Relaxed structures: monolayer SnO on NiAl(110)

The learned potential PET-MAD placed the sheet on the contact. DFT then relaxed the sheet and the contact's outer planes.

The sheet on a slab of the contact (Al30Ni30O10Sn10), relaxed in r2SCAN+rVV10:
80
Lattice="3.7549 7.5097 0 -7.5097 3.7549 0 0 0 26.9852" pbc="T T F"
Al 0 0 7.001
Al -2.503 1.252 7.001
Al -5.006 2.503 7.001
Al 1.877 3.755 7.001
Al -0.626 5.006 7.001
Al -3.129 6.258 7.001
Ni -0.313 2.503 7.167
Ni -2.816 3.755 7.167
Ni -5.319 5.006 7.167
Ni 1.565 6.258 7.167
Ni -0.939 7.51 7.167
Ni -3.442 8.761 7.167
Ni -1.252 0.626 9.109
Ni -3.755 1.877 9.109
Al 0.939 1.877 9.094
Ni -6.258 3.129 9.109
Al -1.565 3.129 9.094
Al -4.068 4.381 9.094
Ni 0.626 4.381 9.109
Ni -1.877 5.632 9.109
Al 2.816 5.632 9.094
Ni -4.381 6.884 9.109
Al 0.313 6.884 9.094
Al -2.19 8.136 9.094
Al 0 0 11.117
Al -2.503 1.252 11.117
Al -5.006 2.503 11.117
Ni -0.313 2.503 11.122
Ni -2.816 3.755 11.122
Al 1.877 3.755 11.117
Ni -5.319 5.006 11.122
Al -0.626 5.006 11.117
Al -3.129 6.258 11.117
Ni 1.565 6.258 11.122
Ni -0.939 7.51 11.122
Ni -3.442 8.761 11.122
Ni -1.252 0.626 13.128
Ni -3.755 1.877 13.128
Ni -6.258 3.129 13.128
Ni 0.626 4.381 13.128
Ni -1.877 5.632 13.128
Ni -4.381 6.884 13.128
Al 0.939 1.877 13.171
Al -1.565 3.129 13.171
Al -4.068 4.381 13.171
Al 2.816 5.632 13.171
Al 0.313 6.884 13.171
Al -2.19 8.136 13.171
Al -5.027 2.546 15.099
Al 1.825 3.697 15.122
Ni -2.826 3.776 15.145
Al -0.626 5.006 15.113
Ni 1.575 6.235 15.147
Al -3.078 6.315 15.122
Al 1.251 8.76 15.119
Al -3.735 11.222 15.1
Ni -5.279 5.02 15.23
Ni -3.483 8.747 15.229
Ni -0.334 2.394 15.29
Ni -0.919 7.618 15.29
Sn -4.424 4.957 17.528
Sn -4.354 8.818 17.524
Sn -0.597 1.424 17.61
Sn -0.669 8.594 17.609
Sn -0.635 5.009 17.744
O -4.389 6.888 18.637
O 3.186 6.947 18.648
O -4.452 3.071 18.651
O -2.51 1.254 18.754
O -2.614 4.969 18.759
O -6.245 5.057 18.791
O 1.346 5.05 18.757
O -2.532 8.716 18.789
O -0.624 3.19 18.959
O -0.644 6.829 18.959
Sn -2.622 3.111 19.943
Sn 1.355 6.907 19.942
Sn -2.512 10.641 19.887
Sn 1.354 3.158 19.954
Sn -2.622 6.862 19.954

The sheet on a slab of the contact (Al36Ni36O10Sn10), relaxed in r2SCAN+rVV10:
92
Lattice="3.7549 7.5097 0 -7.5097 3.7549 0 0 0 29.0218" pbc="T T F"
Al 0.939 1.877 7.002
Al -1.565 3.129 7.002
Al -4.068 4.381 7.002
Al 2.816 5.632 7.002
Al 0.313 6.884 7.002
Al -2.19 8.136 7.002
Ni -1.252 0.626 7.166
Ni -3.755 1.877 7.166
Ni -6.258 3.129 7.166
Ni 0.626 4.381 7.166
Ni -1.877 5.632 7.166
Ni -4.381 6.884 7.166
Al 0 0 9.092
Al -2.503 1.252 9.092
Al -5.006 2.503 9.092
Ni -0.313 2.503 9.112
Ni -2.816 3.755 9.112
Al 1.877 3.755 9.092
Ni -5.319 5.006 9.112
Al -0.626 5.006 9.092
Al -3.129 6.258 9.092
Ni 1.565 6.258 9.112
Ni -0.939 7.51 9.112
Ni -3.442 8.761 9.112
Ni -1.252 0.626 11.117
Ni -3.755 1.877 11.117
Al 0.939 1.877 11.13
Ni -6.258 3.129 11.117
Al -1.565 3.129 11.13
Al -4.068 4.381 11.13
Ni 0.626 4.381 11.117
Ni -1.877 5.632 11.117
Al 2.816 5.632 11.13
Ni -4.381 6.884 11.117
Al 0.313 6.884 11.13
Al -2.19 8.136 11.13
Al 0 0 13.144
Al -2.503 1.252 13.144
Al -5.006 2.503 13.144
Al 1.877 3.755 13.144
Al -0.626 5.006 13.144
Al -3.129 6.258 13.144
Ni -0.313 2.503 13.164
Ni -2.816 3.755 13.164
Ni -5.319 5.006 13.164
Ni 1.565 6.258 13.164
Ni -0.939 7.51 13.164
Ni -3.442 8.761 13.164
Ni -1.252 0.626 15.16
Ni -3.755 1.877 15.16
Al 0.939 1.877 15.204
Ni -6.258 3.129 15.16
Al -1.565 3.129 15.204
Al -4.068 4.381 15.204
Ni 0.626 4.381 15.16
Ni -1.877 5.632 15.16
Al 2.816 5.632 15.204
Ni -4.381 6.884 15.16
Al 0.313 6.884 15.204
Al -2.19 8.136 15.204
Al -5.021 2.561 17.129
Ni -2.817 3.765 17.146
Al -0.623 4.996 17.147
Al 1.24 8.739 17.148
Al -3.728 11.233 17.141
Al 1.817 3.69 17.156
Ni 1.583 6.219 17.21
Al -3.085 6.311 17.161
Ni -0.349 2.391 17.311
Ni -5.277 5.034 17.26
Ni -0.928 7.611 17.322
Ni -3.488 8.751 17.251
Sn -4.541 8.959 19.507
Sn -0.741 1.547 19.644
Sn -4.588 5.095 19.595
Sn -0.813 8.731 19.62
Sn -0.798 5.154 19.769
O -4.596 3.203 20.712
O -4.565 7.029 20.671
O 3.029 7.071 20.657
O -2.65 1.39 20.773
O -2.763 5.116 20.806
O -6.404 5.179 20.842
O 1.174 5.189 20.791
O -2.694 8.85 20.759
O -0.779 3.318 20.978
O -0.799 6.979 20.968
Sn -6.43 3.235 21.91
Sn -2.764 3.239 21.98
Sn 1.186 3.304 21.989
Sn -2.784 7.023 21.967
Sn 1.2 7.043 21.962
